Relaxed point defects in AlIn7As8 (P21212)

Each is one defect in a periodic cell, named by the atoms that it adds and removes. Nearby atoms may have rearranged, and its site needn't be the most stable one. Unless it was free, the lattice is the bulk crystal's, which may come from another functional.

One As vacancy (Al4As31In28, charge +3), relaxed in r2SCAN+rVV10:
63
Lattice="12.0469 0 0 0 12.0518 0 0 0 12.0567" pbc="T T T"
As 10.613 1.469 0.031
As 4.62 1.477 0.117
As 7.402 10.623 0.087
Al 6.031 0.009 1.508
In 2.996 3.04 1.47
In 9.014 3.006 1.495
In 6.059 5.989 1.467
In 12.035 5.986 1.458
In 8.994 9.093 1.469
In 3.343 8.76 1.712
Al 11.712 0.354 1.838
As 7.448 1.436 2.914
As 1.468 1.474 2.948
As 10.595 10.593 2.937
As 4.591 10.658 2.94
As 4.52 4.514 2.995
As 10.531 4.513 3.007
As 7.537 7.542 2.985
As 1.461 7.551 2.984
In 9.006 0.02 4.491
In 6.033 2.994 4.494
In 12.029 3.013 4.528
In 3.015 6.025 4.51
In 9.028 6.034 4.522
In 0.013 9.089 4.528
In 6.049 9.055 4.499
In 2.993 12.046 4.517
As 4.501 1.52 6.022
As 10.514 1.516 6.038
As 1.501 4.515 6.02
As 7.519 4.51 6.022
As 4.555 7.522 6.007
As 10.571 7.542 6.016
As 1.522 10.543 6.049
As 7.558 10.531 6.027
In 6.054 0.017 7.5
In 12.044 0.001 7.513
In 3.027 8.996 7.502
In 9.047 9.008 7.546
In 9.032 3.046 7.566
In 3.026 3.051 7.551
In 6.032 6.005 7.571
In 12.032 5.988 7.551
As 4.57 10.472 9.009
As 1.466 1.531 9.062
As 7.528 1.517 9.061
As 4.446 4.592 9.137
As 10.459 4.596 9.143
As 1.644 7.414 9.084
As 7.63 7.439 9.106
As 10.526 10.59 9.081
In 3.342 0.268 10.295
In 11.779 8.677 10.252
Al 9.015 6.009 10.548
In 6.101 9.002 10.548
In 8.975 -0.001 10.629
In 0.01 3.095 10.585
In 6.043 3.06 10.565
Al 3.015 5.99 10.554
As 4.497 7.418 11.904
As 1.597 4.609 11.984
As 7.631 4.577 11.976
As 10.4 7.432 12.032

One As vacancy (Al4As31In28, charge -3), relaxed in r2SCAN+rVV10:
63
Lattice="12.0469 0 0 0 12.0518 0 0 0 12.0567" pbc="T T T"
As 10.586 1.416 0.027
As 4.63 1.426 0.075
As 1.399 10.627 0.097
As 7.414 10.594 0.076
Al 11.995 0.02 1.511
In 3.024 2.992 1.466
In 9.038 2.973 1.479
In 0.009 6.035 1.468
In 6.049 6.034 1.487
In 3.032 9.071 1.503
Al 6.012 12.024 1.527
In 9.083 9.109 1.564
As 7.481 1.395 2.929
As 1.37 1.516 2.853
As 4.527 4.506 3.015
As 10.508 4.542 3.008
As 1.497 7.562 3.017
As 7.502 7.596 3.047
As 4.505 10.705 2.975
As 10.784 10.551 3.05
In 5.986 2.904 4.506
In 12.005 2.992 4.523
In 3.036 6.066 4.534
In 5.925 9.107 4.534
In 2.515 11.836 4.548
In 9.123 12.036 4.49
In 9.091 6.13 4.561
In 0.762 9.402 4.827
As 4.343 1.391 5.954
As 1.485 4.531 6.045
As 7.51 4.515 6.011
As 10.748 7.701 5.956
As 7.555 10.537 6.04
As 10.641 1.412 6.108
As 4.421 7.638 6.135
In 0.535 11.731 7.212
In 2.457 9.134 7.345
In 9.05 2.97 7.499
In 6.011 6.067 7.546
In 5.922 12.007 7.511
In 3.02 3.017 7.574
In 12.01 6.054 7.61
In 9.136 9.027 7.56
As 4.349 10.451 8.948
As 1.493 1.48 9.034
As 7.482 1.477 9.017
As 10.667 10.623 8.965
As 4.45 4.611 9.142
As 10.413 4.572 9.136
As 7.629 7.476 9.113
As 1.556 7.422 9.213
In 0.002 3.006 10.536
In 5.97 9.016 10.503
In 9.033 11.978 10.521
In 6.027 3.026 10.555
Al 3.002 6.011 10.582
Al 9.022 6.035 10.559
In 12.005 9.031 10.573
In 3.013 12.05 10.58
As 1.581 4.57 11.983
As 7.616 4.582 11.985
As 4.439 7.456 11.99
As 10.418 7.472 12.01

One As vacancy (Al4As31In28, charge +1), relaxed in r2SCAN+rVV10:
63
Lattice="12.0469 0 0 0 12.0518 0 0 0 12.0567" pbc="T T T"
As 4.613 1.421 0.05
As 10.622 1.442 0.063
As 1.405 10.61 0.117
As 7.418 10.597 0.107
In 6.037 6.002 1.448
Al 5.997 0.002 1.517
Al 12.011 0.008 1.511
In 3.023 2.953 1.469
In 9.028 2.987 1.476
In 12.03 6.056 1.488
In 3.033 9.013 1.463
In 9.089 9.058 1.512
As 1.433 1.388 2.928
As 7.466 1.41 2.914
As 4.564 10.593 2.917
As 4.52 4.485 2.979
As 10.546 4.499 3.001
As 7.55 7.527 2.981
As 1.491 7.593 3.03
As 10.721 10.574 2.988
In 9.04 11.986 4.438
In 5.995 2.927 4.479
In 0.054 2.998 4.48
In 3.002 6.017 4.461
In 9.115 6.089 4.515
In 6.044 9.065 4.456
In 2.823 11.802 4.511
In 0.435 9.378 4.698
As 4.393 1.391 5.974
As 10.491 1.541 5.971
As 1.49 4.535 6.028
As 7.5 4.537 5.989
As 4.546 7.522 5.967
As 10.727 7.672 5.963
As 7.543 10.526 6.026
In 3.023 3.029 7.503
In 3.012 8.956 7.492
In 9.057 8.97 7.497
In 6.004 12.047 7.509
In 8.995 3.067 7.553
In 6.012 6.015 7.594
In 12.011 6.034 7.572
In 11.746 0.273 7.826
As 7.507 1.506 9.04
As 4.46 10.541 9.01
As 1.542 1.546 9.095
As 4.424 4.571 9.123
As 10.442 4.601 9.134
As 1.557 7.466 9.114
As 7.616 7.46 9.107
As 10.487 10.488 9.108
Al 3.025 6.024 10.536
In 6.022 9.003 10.537
In 8.979 0.008 10.635
In 6.022 3.036 10.562
In 12.036 3.082 10.601
Al 9.024 6.034 10.555
In 0.032 9.017 10.604
In 2.996 12.008 10.629
As 1.597 4.615 12.003
As 7.625 4.576 11.968
As 4.45 7.443 11.952
As 10.454 7.467 11.971

One As vacancy (Al4As31In28, charge -1), relaxed in r2SCAN+rVV10:
63
Lattice="12.0469 0 0 0 12.0518 0 0 0 12.0567" pbc="T T T"
As 10.606 1.466 0.028
As 4.652 1.481 0.112
As 1.401 10.618 0.084
As 7.422 10.611 0.077
In 3.04 9.025 1.419
Al 6.043 0.005 1.519
Al 12.011 0.038 1.461
In 3.026 3.018 1.5
In 9.032 2.98 1.489
In 6.036 6.012 1.477
In 12.032 5.983 1.479
In 9.021 9.059 1.527
As 1.428 1.42 2.885
As 4.61 10.581 2.863
As 10.662 10.623 2.915
As 7.487 1.414 2.958
As 4.504 4.549 3.05
As 10.541 4.47 3.049
As 1.514 7.537 2.954
As 7.501 7.546 3.053
In 2.714 11.653 4.383
In 0.021 2.917 4.537
In 5.97 2.925 4.505
In 9.118 6.101 4.546
In 0.489 9.449 4.46
In 9.099 12.029 4.514
In 3.014 6.115 4.572
In 5.942 9.054 4.55
As 4.318 1.322 5.913
As 10.78 7.741 5.917
As 1.49 4.518 6.031
As 7.518 4.511 6.028
As 7.547 10.524 6.033
As 10.733 1.296 6.131
As 4.306 7.768 6.184
In 5.972 -0.001 7.491
In 9.12 2.948 7.513
In 3.006 2.968 7.525
In 5.945 6.084 7.549
In 9.109 8.998 7.526
In 12.036 6.076 7.554
In 2.549 9.45 7.607
In 0.378 11.629 7.614
As 7.503 1.514 9.014
As 1.506 1.504 9.086
As 4.415 4.575 9.101
As 10.445 4.615 9.1
As 7.615 7.459 9.084
As 10.517 10.525 9.11
As 4.47 10.585 9.072
As 1.538 7.496 9.154
In 6.029 3.054 10.544
In 12.038 3.061 10.535
Al 3.014 6.037 10.515
Al 9.009 6.02 10.539
In 6.023 9.007 10.516
In 8.999 0.002 10.58
In 11.983 8.986 10.637
In 3.025 0.057 10.662
As 4.465 7.431 11.935
As 1.595 4.596 11.966
As 7.619 4.58 11.982
As 10.399 7.42 12.033

One As vacancy (Al4As31In28, charge -2, atomic moments summing to 0.5 μB), relaxed in r2SCAN+rVV10:
63
Lattice="12.0469 0 0 0 12.0518 0 0 0 12.0567" pbc="T T T"
As 10.603 1.46 0.017
As 4.633 1.46 0.097
As 1.403 10.62 0.091
As 7.428 10.61 0.084
Al 6.031 -0.001 1.515
Al 12.002 0.038 1.467
In 3.022 2.999 1.501
In 9.038 2.983 1.482
In 0.01 6.013 1.485
In 6.043 6.009 1.492
In 3.028 9.031 1.459
In 9.045 9.073 1.529
As 1.4 1.445 2.887
As 7.464 1.428 2.941
As 4.593 10.606 2.892
As 10.664 10.63 2.941
As 4.495 4.54 3.047
As 10.535 4.502 3.03
As 1.475 7.592 3.021
As 7.512 7.562 3.049
In 2.669 11.683 4.412
In 9.082 0.012 4.505
In 5.956 2.921 4.516
In 12.029 2.942 4.539
In 5.952 9.066 4.549
In 3.005 6.112 4.565
In 9.123 6.119 4.552
In 0.502 9.541 4.591
As 4.315 1.323 5.939
As 10.782 7.745 5.949
As 1.488 4.515 6.037
As 7.51 4.524 6.016
As 7.555 10.531 6.039
As 10.666 1.36 6.127
As 4.366 7.708 6.163
In 0.396 11.59 7.37
In 9.086 2.983 7.497
In 5.966 6.07 7.541
In 2.586 9.349 7.5
In 5.961 12.027 7.516
In 2.996 2.967 7.553
In 0.005 6.076 7.583
In 9.113 9.01 7.557
As 1.473 1.436 9.024
As 7.505 1.509 9.014
As 4.426 4.575 9.115
As 10.445 4.606 9.109
As 7.619 7.451 9.101
As 4.463 10.525 9.063
As 10.578 10.559 9.061
As 1.578 7.468 9.178
In 0.016 3.028 10.509
In 6.029 3.038 10.55
Al 9.026 6.025 10.549
In 6.024 9 10.541
In 3.018 0.031 10.621
Al 3.015 6.012 10.551
In 12.006 8.997 10.604
In 9.018 12.027 10.557
As 1.591 4.575 11.979
As 7.62 4.582 11.981
As 4.456 7.43 11.971
As 10.42 7.439 12.024

One As vacancy (Al4As31In28, charge -4, atomic moments summing to 0.6 μB), relaxed in r2SCAN+rVV10:
63
Lattice="12.0469 0 0 0 12.0518 0 0 0 12.0567" pbc="T T T"
As 10.609 1.424 0.013
As 4.622 1.437 0.075
As 1.404 10.622 0.07
As 7.406 10.612 0.098
Al 12.011 0.024 1.486
In 3.008 2.984 1.485
In 9.048 2.967 1.465
In 0.024 6.049 1.479
In 6.026 6.035 1.486
In 3.002 9.086 1.538
In 9.064 9.098 1.528
Al 5.992 12.033 1.537
As 7.46 1.424 2.92
As 1.413 1.451 2.876
As 4.5 4.528 3.027
As 10.516 4.531 2.998
As 7.504 7.582 3.039
As 10.721 10.578 2.966
As 4.5 10.713 2.995
As 1.433 7.62 3.066
In 9.11 0.003 4.466
In 6.001 2.955 4.515
In 12.017 2.959 4.496
In 3 6.103 4.541
In 5.932 9.103 4.528
In 9.062 6.082 4.556
In 2.563 11.8 4.69
In 0.508 9.445 4.864
As 4.426 1.435 5.976
As 1.491 4.506 6.034
As 7.5 4.527 6.041
As 10.681 7.613 5.98
As 7.571 10.532 6.029
As 10.646 1.397 6.095
As 4.405 7.665 6.136
In 0.551 11.624 7.096
In 2.51 9.264 7.333
In 9.076 2.974 7.482
In 5.984 6.086 7.549
In 5.982 12.03 7.527
In 3.033 3.001 7.579
In 12.032 6.029 7.612
In 9.123 9.007 7.572
As 10.675 10.613 8.943
As 1.475 1.427 8.975
As 7.534 1.49 9.039
As 4.437 10.466 8.981
As 10.433 4.562 9.143
As 7.613 7.468 9.137
As 4.445 4.614 9.154
As 1.6 7.431 9.165
In 0.044 2.989 10.512
In 5.985 9.023 10.549
In 12.022 9.01 10.536
In 9.057 11.949 10.533
In 3.027 0.002 10.556
In 6.036 3.024 10.552
Al 2.99 6.018 10.586
Al 9.029 6.024 10.557
As 1.581 4.569 11.989
As 7.612 4.588 11.99
As 4.412 7.47 12.009
As 10.43 7.464 11.995

One Al vacancy (Al3As32In28, charge -3), loosely relaxed in r2SCAN+rVV10:
63
Lattice="12.0469 0 0 0 12.0518 0 0 0 12.0567" pbc="T T T"
As 4.598 1.436 0.072
As 7.452 10.62 0.086
As 10.812 1.269 0.181
As 1.161 10.848 0.335
In 9.129 2.897 1.358
In 0.001 6.012 1.447
In 6.015 6.024 1.441
In 2.903 9.172 1.41
Al 6.022 0.004 1.502
In 2.961 2.93 1.553
In 9.099 9.111 1.554
As 1.325 1.262 2.734
As 10.799 10.716 2.73
As 7.506 1.412 2.893
As 4.583 10.617 2.915
As 4.526 4.504 2.996
As 10.557 4.46 2.979
As 1.508 7.547 2.991
As 7.532 7.527 2.987
In 2.954 0.075 4.405
In 0.122 2.893 4.399
In 11.967 9.107 4.421
In 9.133 11.925 4.369
In 6.06 2.952 4.464
In 3.01 6.027 4.513
In 9.063 5.997 4.491
In 6.023 9.067 4.479
As 4.503 1.512 6.024
As 10.541 1.495 5.973
As 1.48 4.504 6.027
As 7.516 4.505 6.023
As 4.533 7.546 6.039
As 10.565 7.528 6.025
As 1.519 10.53 5.997
As 7.558 10.539 6.021
In 9.066 3.012 7.533
In 0.005 12.048 7.529
In 6.018 12.039 7.539
In 3.01 3.03 7.573
In 0.01 6.029 7.603
In 6.026 6.017 7.589
In 2.998 9.029 7.572
In 9.052 9.013 7.568
As 1.5 1.516 9.081
As 7.534 1.512 9.053
As 10.447 4.602 9.14
As 7.593 7.473 9.144
As 10.538 10.544 9.08
As 4.475 10.576 9.099
As 4.428 4.607 9.158
As 1.559 7.493 9.174
In 6.02 3.027 10.577
In 11.959 2.982 10.625
Al 2.991 6.041 10.576
Al 9.03 6.042 10.561
In 6.011 9.039 10.589
In 9.096 0.081 10.66
In 0.066 9.125 10.689
In 2.887 11.981 10.725
As 1.6 4.557 11.972
As 7.629 4.581 11.98
As 4.396 7.495 12.003
As 10.447 7.478 11.976

One Al vacancy (Al3As32In28, charge -2, atomic moments summing to 0.6 μB), relaxed in r2SCAN+rVV10:
63
Lattice="12.0469 0 0 0 12.0518 0 0 0 12.0567" pbc="T T T"
As 10.763 1.341 0.133
As 4.59 1.432 0.064
As 7.445 10.607 0.102
As 1.163 10.853 0.311
In 9.108 2.924 1.41
In 6.013 6.021 1.446
In 12.045 6.021 1.446
In 2.901 9.169 1.384
Al 6.019 0.014 1.5
In 2.977 2.942 1.543
In 9.096 9.097 1.572
As 1.329 1.314 2.746
As 10.771 10.722 2.737
As 7.503 1.405 2.905
As 4.573 10.616 2.894
As 4.528 4.507 3.003
As 10.561 4.476 2.989
As 7.523 7.523 2.995
As 1.503 7.565 2.981
In 2.953 0.046 4.394
In 0.11 2.911 4.413
In 11.961 9.107 4.417
In 9.123 11.917 4.379
In 6.057 2.947 4.471
In 3.004 6.032 4.505
In 9.055 6 4.502
In 6.018 9.069 4.478
As 4.496 1.504 6.018
As 10.536 1.493 5.964
As 1.483 4.512 6.029
As 7.519 4.495 6.033
As 4.526 7.549 6.032
As 10.564 7.527 6.027
As 1.508 10.536 5.986
As 7.551 10.54 6.027
In 0.001 0.005 7.521
In 9.079 3 7.542
In 6.021 12.032 7.547
In 3.013 3.03 7.568
In 0.012 6.026 7.608
In 6.021 6.015 7.586
In 2.996 9.033 7.566
In 9.048 9.007 7.567
As 1.518 1.498 9.075
As 7.548 1.507 9.07
As 7.597 7.464 9.145
As 10.561 10.529 9.076
As 4.482 10.568 9.094
As 4.427 4.603 9.159
As 10.449 4.596 9.152
As 1.564 7.492 9.163
In 6.02 3.023 10.583
In 12.032 3.004 10.602
Al 9.036 6.042 10.576
Al 2.998 6.051 10.571
In 6.012 9.029 10.587
In 9.087 0.002 10.654
In 0.086 9.112 10.692
In 2.897 11.959 10.722
As 1.616 4.575 11.98
As 7.629 4.576 11.982
As 4.403 7.49 12.001
As 10.45 7.49 11.978

One In vacancy (Al4As32In27, charge -3), loosely relaxed in r2SCAN+rVV10:
63
Lattice="12.0469 0 0 0 12.0518 0 0 0 12.0567" pbc="T T T"
As 10.658 1.413 0.021
As 4.61 1.431 0.053
As 1.403 10.622 0.06
As 7.439 10.625 0.069
In 9.069 2.953 1.439
In 6.028 6.012 1.449
Al -0.001 0.004 1.503
Al 6.012 0 1.511
In 3.007 2.972 1.473
In 0.01 6.024 1.456
In 2.998 9.088 1.485
In 9.053 9.075 1.479
As 1.432 1.433 2.928
As 7.474 1.427 2.913
As 10.624 10.617 2.931
As 4.505 4.519 3
As 10.545 4.492 2.996
As 7.525 7.544 2.993
As 1.475 7.585 3.032
As 4.556 10.648 2.958
In 9.116 0.078 4.541
In 6.026 2.973 4.491
In 2.994 6.041 4.537
In 9.047 6.028 4.52
In 6.021 9.081 4.505
In 11.971 2.903 4.566
In 0.08 9.197 4.627
In 2.879 11.97 4.603
As 4.481 1.518 6.027
As 1.485 4.49 6.032
As 7.526 4.497 6.037
As 10.563 7.554 6.027
As 7.575 10.537 6.03
As 4.493 7.589 6.06
As 10.769 1.262 6.201
As 1.202 10.862 6.346
In 9.152 2.926 7.444
In 2.876 9.15 7.489
In 6.027 12.05 7.533
In 2.936 2.955 7.645
In -0.001 6.019 7.594
In 6.014 6.03 7.58
In 9.13 9.087 7.642
As 1.329 1.262 8.814
As 10.786 10.723 8.821
As 7.582 1.493 9.044
As 10.469 4.546 9.132
As 4.427 4.587 9.148
As 1.585 7.482 9.138
As 7.624 7.462 9.132
As 4.498 10.541 9.065
In 2.935 0.081 10.52
In 0.115 2.924 10.45
In 6.05 3.009 10.54
Al 9.054 6.006 10.537
In 11.97 9.089 10.486
In 9.141 11.922 10.493
Al 3.003 6.039 10.553
In 6.021 9.017 10.561
As 1.592 4.568 11.957
As 7.63 4.575 11.97
As 4.421 7.469 11.991
As 10.457 7.466 11.964

One interstitial As atom (Al4As33In28, charge -1), loosely relaxed in r2SCAN+rVV10:
65
Lattice="12.0469 0 0 0 12.0518 0 0 0 12.0567" pbc="T T T"
As 10.572 1.337 0.05
As 4.698 1.385 0.051
As 1.416 10.64 0.149
As 7.407 10.555 0.069
In 3.258 3.055 1.415
In 9.077 2.96 1.486
In 6.024 6.005 1.462
In 12.035 5.963 1.484
In 3.01 9.047 1.505
In 8.969 9.006 1.504
Al 6.082 12.025 1.512
Al 0.039 0.04 1.594
As 0.934 2.364 2.061
As 7.493 1.403 2.933
As 10.559 10.545 2.868
As 4.676 10.558 2.899
As 1.496 7.519 3.011
As 7.466 7.524 3.018
As 4.598 4.525 3.072
As 10.456 4.552 3.075
As 0.927 0.552 3.89
In 6.127 2.974 4.531
In 3.021 6.035 4.534
In 0 9.087 4.494
In 9.083 12.017 4.495
In 0.002 3.042 4.568
In 8.973 6.065 4.554
In 6.042 9.05 4.553
In 3.25 11.933 4.58
As 10.564 7.533 6.037
As 4.574 1.537 6.082
As 10.451 1.563 6.106
As 1.521 4.527 6.081
As 7.518 4.531 6.103
As 4.522 7.547 6.075
As 1.553 10.463 6.107
As 7.575 10.521 6.068
In 12.038 12.047 7.517
In 3.016 3.01 7.608
In 5.998 6.019 7.622
In 12.005 5.997 7.622
In 9.059 8.98 7.603
In 6.022 12.005 7.563
In 8.987 3.022 7.656
In 2.958 8.939 7.652
As 1.496 1.492 9.09
As 7.459 1.492 9.09
As 4.489 10.508 9.082
As 10.523 10.551 9.083
As 4.416 4.603 9.181
As 10.452 4.562 9.205
As 7.602 7.439 9.165
As 1.503 7.456 9.2
In 6.034 3.064 10.59
Al 9.038 6.026 10.588
Al 2.974 6.065 10.551
In 5.995 8.981 10.58
In 12.007 9.057 10.647
In 3.008 12.038 10.633
In 8.951 12.03 10.596
In 0 2.996 10.651
As 1.626 4.62 11.953
As 7.639 4.576 12.01
As 4.41 7.441 11.997
As 10.439 7.446 12.02

One interstitial As atom (Al4As33In28, charge -3), loosely relaxed in r2SCAN+rVV10:
65
Lattice="12.0469 0 0 0 12.0518 0 0 0 12.0567" pbc="T T T"
As 4.638 1.472 0.12
As 1.481 10.608 0.071
As 7.443 10.628 0.106
In 3.047 3.041 1.54
In 11.991 5.886 1.507
In 6.023 6.168 1.453
In 9.074 9.087 1.523
Al 0.08 12.025 1.474
Al 5.994 12.032 1.523
In 3.031 9.137 1.567
As 9.433 4.873 1.736
In 9.524 2.349 2.041
As 1.542 1.355 2.892
As 7.363 1.29 3.017
As 4.541 4.613 3.025
As 1.535 7.573 2.96
As 4.616 10.647 2.973
As 10.653 10.656 2.953
As 7.55 7.609 3.07
In 11.464 2.451 3.961
As 11.72 4.989 4.019
In 9.183 5.851 4.321
In 3.056 0.021 4.547
In 6.031 3.015 4.489
In 0.006 9.029 4.51
In 6.04 9.093 4.531
In 2.97 6.07 4.603
In 9.01 11.975 4.588
As 1.413 4.499 5.985
As 7.593 4.51 5.992
As 10.494 7.568 6.035
As 4.476 1.613 6.088
As 4.576 7.557 6.069
As 1.549 10.526 6.056
As 7.5 10.524 6.143
As 10.524 1.426 6.161
In 0.101 0.02 7.607
In 6.024 0.103 7.56
In 9.101 3.087 7.606
In 3.019 3.239 7.617
In 6.121 6.042 7.58
In 0.067 6.108 7.556
In 3.066 9.038 7.604
In 9.102 9.061 7.591
As 1.57 1.595 9.091
As 7.548 1.578 9.105
As 7.636 7.543 9.139
As 4.533 10.623 9.092
As 10.601 10.573 9.08
As 4.544 4.653 9.217
As 10.487 4.705 9.175
As 1.618 7.508 9.175
In 3.023 0.067 10.645
In 12.033 3.085 10.585
Al 3.046 6.078 10.584
Al 9.031 6.143 10.595
In 0.028 9.06 10.597
In 6.027 9.052 10.581
In 9.025 12.032 10.576
In 6.082 3.092 10.681
As 10.718 1.319 12.029
As 1.638 4.598 11.985
As 7.628 4.74 12.01
As 10.519 7.54 12
As 4.394 7.567 12.003

One interstitial As atom (Al4As33In28, charge +2, atomic moments summing to 0.5 μB), loosely relaxed in r2SCAN+rVV10:
65
Lattice="12.0469 0 0 0 12.0518 0 0 0 12.0567" pbc="T T T"
As 10.648 1.418 0.047
As 4.597 1.45 0.079
As 1.391 10.622 0.082
As 7.407 10.637 0.086
In 12.018 6.038 1.256
In 8.945 2.875 1.375
In 6.03 6.036 1.448
In 3.123 9.167 1.383
Al 6.004 0.02 1.502
In 3.002 2.992 1.471
In 9.007 9.107 1.49
Al 12.028 12.05 1.503
As 1.459 1.399 2.883
As 7.444 1.416 2.936
As 4.613 10.634 2.943
As 10.6 10.637 2.913
As 4.552 4.481 2.962
As 10.475 4.493 2.967
As 1.53 7.589 2.961
As 7.51 7.561 2.98
As 0.306 5.722 4.216
In 12.027 2.783 4.5
In 6.043 2.983 4.503
In 3.233 6.041 4.539
In 8.951 6.052 4.539
In 6.046 9.08 4.506
In 12.025 9.129 4.506
In 3.005 12.033 4.482
In 9.015 12.025 4.485
As 4.506 1.503 6.009
As 10.544 7.549 6.04
As 1.518 10.553 6.046
As 10.453 1.492 6.084
As 1.503 4.488 6.09
As 7.481 4.518 6.052
As 4.571 7.605 6.095
As 7.542 10.541 6.053
In 6.018 0.002 7.547
In 12.029 12.045 7.544
In 9.003 3.068 7.596
In 6.035 6.041 7.619
In 2.988 9.041 7.595
In 9.026 9.023 7.59
In 3.128 2.944 7.676
In 12.016 6.044 7.668
As 1.485 1.506 9.07
As 7.512 1.519 9.072
As 4.504 10.558 9.075
As 10.531 10.552 9.074
As 4.446 4.622 9.17
As 10.43 4.601 9.176
As 1.582 7.478 9.159
As 7.6 7.472 9.156
In 3.007 0.006 10.616
In 6.017 3.035 10.585
In 12.029 3.04 10.56
Al 3.001 6.049 10.56
Al 9.01 6.046 10.563
In 6.025 9.037 10.567
In 12.041 9.034 10.561
In 9.008 12.044 10.597
As 1.615 4.562 11.946
As 7.614 4.594 11.981
As 4.442 7.458 11.966
As 10.39 7.531 11.95

One interstitial As atom (Al4As33In28, charge -2, atomic moments summing to 0.5 μB), loosely relaxed in r2SCAN+rVV10:
65
Lattice="12.0469 0 0 0 12.0518 0 0 0 12.0567" pbc="T T T"
As 10.732 1.323 0.027
As 4.645 1.462 0.106
As 1.498 10.579 0.059
As 7.441 10.62 0.111
In 12.028 5.973 1.439
In 6.034 6.121 1.42
Al 6.033 0.005 1.522
In 3.056 3.025 1.522
In 9.073 9.082 1.517
Al 0.09 11.974 1.465
In 3.083 9.146 1.565
As 9.455 4.951 1.801
In 9.549 2.451 2.049
As 1.526 1.344 2.873
As 7.425 1.308 3.033
As 4.552 4.582 3.011
As 1.564 7.594 2.952
As 7.502 7.626 3.043
As 10.657 10.637 2.953
As 4.633 10.691 2.98
As 11.601 5.146 3.951
In 11.692 2.618 4.153
In 9.061 5.924 4.384
In 6.03 3 4.496
In 0.015 9.021 4.515
In 5.996 9.085 4.537
In 3.04 0.017 4.556
In 2.943 6.009 4.561
In 8.988 11.908 4.588
As 1.404 4.411 5.968
As 7.555 4.507 6.019
As 4.527 7.522 6.046
As 10.479 1.421 6.116
As 4.48 1.595 6.089
As 10.493 7.577 6.052
As 1.541 10.525 6.06
As 7.491 10.484 6.157
In 0.046 6.05 7.531
In 0.099 0.052 7.577
In 6.031 0.087 7.56
In 9.092 3.088 7.607
In 3.037 3.218 7.626
In 6.099 6.07 7.586
In 3.058 9.026 7.599
In 9.125 9.072 7.634
As 1.573 1.589 9.096
As 7.55 1.57 9.102
As 1.6 7.476 9.14
As 7.645 7.529 9.149
As 4.539 10.599 9.083
As 10.603 10.631 9.093
As 4.531 4.668 9.212
As 10.487 4.676 9.181
In 3.034 0.044 10.634
In 9.012 -0.001 10.617
In 12.04 3.069 10.596
Al 3.031 6.082 10.583
Al 9.019 6.103 10.601
In 6.032 9.042 10.579
In 0.034 9.061 10.554
In 6.065 3.089 10.652
As 1.638 4.591 11.987
As 7.659 4.659 12.027
As 4.405 7.551 11.997
As 10.503 7.557 11.96

One interstitial Al atom (Al5As32In28, charge +3), relaxed in r2SCAN+rVV10:
65
Lattice="12.0469 0 0 0 12.0518 0 0 0 12.0567" pbc="T T T"
As 4.64 1.399 0.034
As 10.61 1.411 0.101
As 1.348 10.636 0.062
As 7.428 10.616 0.116
In 3.013 2.802 1.476
In 9.024 2.97 1.479
Al 3.012 6.001 1.519
In 6.188 5.996 1.454
In 11.856 6.003 1.456
In 9.031 9.062 1.489
In 2.992 9.23 1.483
Al 6.005 12.047 1.514
Al 12.021 12.047 1.526
As 7.453 1.416 2.902
As 10.608 10.599 2.92
As 1.397 1.399 2.951
As 4.455 4.545 2.971
As 10.493 4.472 3.037
As 1.539 7.478 2.951
As 7.541 7.555 3.022
As 4.601 10.639 2.956
In 12.028 2.959 4.507
In 9.015 6.019 4.536
In 6.018 9.062 4.499
In 2.991 12.037 4.495
In 9.019 12.028 4.492
In 6.088 2.897 4.561
In 11.983 9.101 4.562
In 2.995 6.015 4.712
As 4.463 1.508 6.044
As 10.505 1.499 6.033
As 7.489 4.52 6.043
As 10.549 7.506 6.044
As 7.528 10.522 6.037
As 1.429 4.476 6.07
As 4.554 7.562 6.065
As 1.526 10.522 6.051
In 6.01 12.034 7.538
In 12.021 12.043 7.544
In 3.004 3.043 7.578
In 9.022 3.018 7.562
In 6 6.005 7.607
In 12.024 6.011 7.618
In 2.995 8.991 7.584
In 9.026 9.01 7.565
As 1.518 1.497 9.065
As 7.525 1.486 9.053
As 7.602 7.424 9.136
As 1.552 7.459 9.14
As 4.488 10.524 9.076
As 10.519 10.534 9.068
As 4.43 4.578 9.156
As 10.439 4.589 9.158
In 11.951 2.932 10.512
In 6.023 3.009 10.537
Al 2.989 6.027 10.484
In 6.115 9.081 10.511
Al 9.021 6.017 10.567
In 12.027 9.013 10.556
In 2.993 12.029 10.612
In 9.018 12.035 10.604
As 7.635 4.527 11.94
As 1.606 4.596 12.026
As 4.381 7.438 12.032
As 10.409 7.49 11.955

One interstitial In atom (Al4As32In29, charge +3), relaxed in r2SCAN+rVV10:
65
Lattice="12.0469 0 0 0 12.0518 0 0 0 12.0567" pbc="T T T"
As 4.627 1.424 0.05
As 10.671 1.422 0.045
As 1.396 10.61 0.086
As 7.421 10.63 0.079
In 12.03 6.013 1.277
In 8.957 2.862 1.366
In 3.034 2.957 1.437
In 6.03 6.011 1.448
In 3.123 9.142 1.374
Al 6.015 0.005 1.5
In 9.025 9.091 1.458
Al 12.045 12.05 1.5
As 1.476 1.399 2.868
As 7.449 1.413 2.928
As 4.546 4.464 2.948
As 4.606 10.623 2.929
As 10.582 10.652 2.885
As 10.509 4.503 2.973
As 1.512 7.544 2.969
As 7.493 7.584 2.951
In 0.017 2.808 4.479
In 6.046 2.986 4.484
In 0 6.012 4.53
In 3.201 6.013 4.515
In 8.843 6.048 4.519
In 6.023 9.074 4.496
In 0.009 9.24 4.479
In 3.014 12.037 4.463
In 9.027 12.045 4.477
As 4.516 1.503 5.992
As 7.539 10.542 6.025
As 10.486 1.502 6.051
As 1.523 4.474 6.062
As 7.478 4.492 6.069
As 4.559 7.576 6.059
As 10.53 7.587 6.053
As 1.55 10.568 6.061
In 6.02 0.004 7.545
In 12.037 0.009 7.528
In 9.028 3.035 7.582
In 6.005 6.025 7.598
In 3.022 9.026 7.58
In 3.136 2.918 7.674
In 8.931 9.103 7.685
In -0.001 6.021 7.757
As 1.488 1.491 9.073
As 7.524 1.514 9.061
As 4.515 10.547 9.067
As 10.557 10.56 9.076
As 4.442 4.611 9.165
As 10.421 4.578 9.181
As 7.58 7.439 9.158
As 1.608 7.495 9.166
In 9.015 0.002 10.603
In 0.008 3.042 10.558
In 6.034 3.038 10.573
Al 3.001 6.03 10.559
Al 9.022 6.04 10.571
In 0.003 9.025 10.573
In 6.019 9.034 10.578
In 3.01 12.038 10.611
As 1.629 4.551 11.952
As 7.628 4.591 11.984
As 4.442 7.434 11.967
As 10.417 7.506 11.951
